Relaxed crystal structures

MnB4 (Pnnm), relaxed in r2SCAN:
{"group": "Pnnm", "cell": {"a": 4.594, "b": 5.336, "c": 2.938}, "sites": [["Mn", "2a", 0, 0, 0], ["B", "4g", 0.1666, 0.3691, 0], ["B", "4g", 0.2345, 0.6835, 0]]}

MnB4 (P21/c), relaxed in revTPSS:
{"group": "P2_1/c", "cell": {"a": 5.824, "b": 5.343, "c": 5.421, "beta": 122.9}, "sites": [["Mn", "4e", 0.2295, -0.0007, 0.0068], ["B", "4e", 0.3367, 0.3712, 0.1797], ["B", "4e", 0.8288, 0.3712, 0.1516], ["B", "4e", 0.3719, 0.6818, 0.2491], ["B", "4e", 0.865, 0.687, 0.2262]]}

UOsGa3 (Pm-3m), relaxed in r2SCAN:
{"group": "Pm-3m", "cell": {"a": 6.405}, "sites": [["U", "3c", 0, 0.5, 0.5], ["Os", "3d", 0.5, 0, 0], ["Ga", "1b", 0.5, 0.5, 0.5], ["Ga", "8g", 0.2104, 0.2104, 0.2104]]}

UOsGa3 (Pnma), relaxed in r2SCAN:
{"group": "Pnma", "cell": {"a": 8.415, "b": 4.145, "c": 10.813}, "sites": [["U", "4c", 0.7136, 0.25, 1.0153], ["Os", "4c", 0.131, 0.25, 0.1417], ["Ga", "4c", 0.0499, 0.25, 0.9102], ["Ga", "4c", 0.8352, 0.25, 0.7166], ["Ga", "4c", 0.4137, 0.25, 0.2023]]}

GdMg2Cu (Cmcm), relaxed in r2SCAN:
{"group": "Cmcm", "cell": {"a": 4.394, "b": 9.938, "c": 7.973}, "sites": [["Gd", "4c", 0, 0.0527, 0.25], ["Mg", "8f", 0, 0.3485, 0.0562], ["Cu", "4c", 0, 0.7625, 0.25]]}

MnNi5 (Cmmm), relaxed in r2SCAN:
{"group": "Cmmm", "cell": {"a": 3.525, "b": 10.567, "c": 3.529}, "sites": [["Mn", "2a", 0, 0, 0], ["Ni", "2c", 0.5, 0, 0.5], ["Ni", "4i", 0, 0.332, 0], ["Ni", "4j", 0, 0.1701, 0.5]]}

MnNi5 (P4/mmm), relaxed in r2SCAN:
{"group": "P4/mmm", "cell": {"a": 3.524, "c": 10.6}, "sites": [["Mn", "2g", 0, 0, 0.332], ["Ni", "1a", 0, 0, 0], ["Ni", "1c", 0.5, 0.5, 0], ["Ni", "2h", 0.5, 0.5, 0.3305], ["Ni", "4i", 0, 0.5, 0.1614], ["Ni", "2e", 0, 0.5, 0.5]]}
